Relaxed crystal structures

Ba2BeP2 (Ibam), relaxed in HSE06:
{"group": "Ibam", "cell": {"a": 6.673, "b": 13.063, "c": 6.114}, "sites": [["Ba", "8j", 0.2002, 0.3621, 0], ["Be", "4a", 0, 0, 0.25], ["P", "8j", 0.1804, 0.0971, 0]]}

Sr2BeP2 (Cmc21), relaxed in HSE06:
{"group": "Cmc2_1", "cell": {"a": 3.981, "b": 16.946, "c": 7.311}, "sites": [["Sr", "4a", 0, 0.026, 0], ["Sr", "4a", 0, 0.2134, 0.304], ["Be", "4a", 0, 0.3781, 0.0746], ["P", "4a", 0, 0.1545, 0.7011], ["P", "4a", 0, 0.4203, 0.8002]]}

SrBe2P2 (I4/mmm), relaxed in HSE06:
{"group": "I4/mmm", "cell": {"a": 3.663, "c": 12.454}, "sites": [["Sr", "2a", 0, 0, 0], ["Be", "4d", 0, 0.5, 0.25], ["P", "4e", 0, 0, 0.3513]]}

Ca2BeP2 (Cmc21), relaxed in HSE06:
{"group": "Cmc2_1", "cell": {"a": 3.856, "b": 16.085, "c": 6.84}, "sites": [["Ca", "4a", 0, 0.0237, 0], ["Ca", "4a", 0, 0.2083, 0.299], ["Be", "4a", 0, 0.3786, 0.0862], ["P", "4a", 0, 0.159, 0.716], ["P", "4a", 0, 0.4236, 0.793]]}

BeSiP2 (I-42d), relaxed in HSE06:
{"group": "I-42d", "cell": {"a": 5.104, "c": 10.18}, "sites": [["Be", "4a", 0, 0, 0], ["Si", "4b", 0, 0, 0.5], ["P", "8d", 0.2358, 0.25, 0.125]]}
